Relaxed structures: BaSnO3/SrHf0.75Sn0.25O3 on Ba0.5Pb0.5SnO3(001)

Each layer is strained to the substrate's lattice, and an alloy is one ordered cell. In a superlattice, the layers' middles were held while the interfaces relaxed.

A superlattice of the two layers (Ba11Hf10O72Sn14Sr13), relaxed in r2SCAN:
120
Lattice="5.801 0 0 0 5.801 0 0.0076 0.0192 49.2044" pbc="T T T"
O 4.284 1.384 0.129
O 4.419 4.291 0.128
O 0.127 0.002 2.078
O 2.787 2.903 2.084
Ba 5.793 2.897 2.094
Ba 2.909 5.801 2.096
O 4.362 1.458 4.1
O 4.342 4.36 4.1
O 1.463 1.436 4.206
Sn 2.891 2.9 4.151
O 1.437 4.338 4.206
Sn 0.009 5.8 4.152
O 2.933 2.9 6.226
Ba 5.8 2.9 6.228
Ba 2.902 5.8 6.228
O 5.768 5.801 6.227
O 1.45 1.45 8.3
O 4.351 1.45 8.3
Sn 2.901 2.9 8.3
O 1.45 4.351 8.3
O 4.351 4.351 8.3
Sn 5.801 5.801 8.3
O 2.9 2.901 10.375
Ba 5.801 2.901 10.375
Ba 2.901 5.801 10.375
O 5.801 5.801 10.375
O 1.45 1.45 12.45
O 4.351 1.45 12.45
Sn 2.901 2.901 12.45
O 1.45 4.351 12.45
O 4.351 4.351 12.45
Sn 5.801 5.801 12.45
O 2.901 2.9 14.525
Ba 5.801 2.9 14.525
Ba 2.9 5.801 14.525
O 5.801 5.801 14.525
O 4.338 1.44 16.626
O 1.433 1.468 16.578
Sn 2.894 2.903 16.597
O 4.365 4.337 16.619
O 1.464 4.367 16.565
Sn 0.005 5.802 16.597
O 2.825 2.914 18.669
Ba 5.798 2.907 18.659
O 0.068 5.785 18.669
Ba 2.902 5.807 18.672
O 4.4 1.502 20.634
Sn 2.911 2.902 20.742
O 4.282 4.419 20.693
Sn 5.793 5.806 20.742
O 1.521 1.379 20.84
O 1.427 4.329 20.855
Sr 2.926 0.04 22.728
O 5.584 0.016 22.783
O 3.05 2.822 22.788
Ba 0.01 2.917 22.766
O 1.701 4.583 24.619
O 1.262 1.645 24.747
Hf 2.893 2.89 24.867
Hf 0.032 5.783 24.857
O 4.173 1.257 25.058
O 4.559 4.15 25.071
O 0.356 0.025 26.887
Sr 5.788 2.772 26.895
O 2.545 3.005 26.901
Sr 2.92 5.676 26.867
O 4.198 1.304 28.617
O 4.507 4.192 28.643
Sn 2.911 2.907 28.919
Hf 5.799 5.799 28.917
O 1.307 1.608 29.182
O 1.609 4.5 29.212
Sr 2.879 0.146 30.929
O 3.302 2.817 30.936
Sr 0.038 3.04 30.929
O 5.407 5.733 30.943
O 1.272 1.641 32.682
O 1.635 4.54 32.684
Hf 2.903 2.908 32.97
Hf 5.804 5.808 32.97
O 4.172 1.276 33.257
O 4.535 4.175 33.259
O 0.401 0.09 35.001
Sr 5.77 2.774 35.008
O 2.503 2.986 35.009
Sr 2.929 5.67 35.011
O 4.203 1.316 36.736
O 4.498 4.21 36.731
Sn 2.905 2.911 37.029
Hf 5.805 5.811 37.029
O 1.311 1.611 37.327
O 1.606 4.506 37.321
Sr 2.88 0.151 39.047
O 3.306 2.835 39.049
Sr 0.039 3.048 39.05
O 5.408 5.731 39.056
O 1.272 1.647 40.8
O 1.639 4.547 40.803
Hf 2.907 2.913 41.084
Hf 5.805 5.814 41.087
O 4.171 1.279 41.372
O 4.541 4.177 41.376
O 0.393 0.099 43.119
Sr 5.772 2.775 43.131
O 2.512 2.994 43.12
Sr 2.928 5.673 43.132
O 4.179 1.3 44.882
O 4.517 4.194 44.88
Sn 2.893 2.914 45.135
Hf 0.014 5.814 45.147
O 1.283 1.645 45.419
O 1.632 4.537 45.411
Sr 2.899 0.123 47.186
O 3.231 2.863 47.154
Sr 0.008 3.015 47.192
O 5.48 5.766 47.173
O 1.385 1.531 49.008
O 1.51 4.443 49.008
Sn 5.793 0.031 49.194
Hf 2.925 2.935 49.185
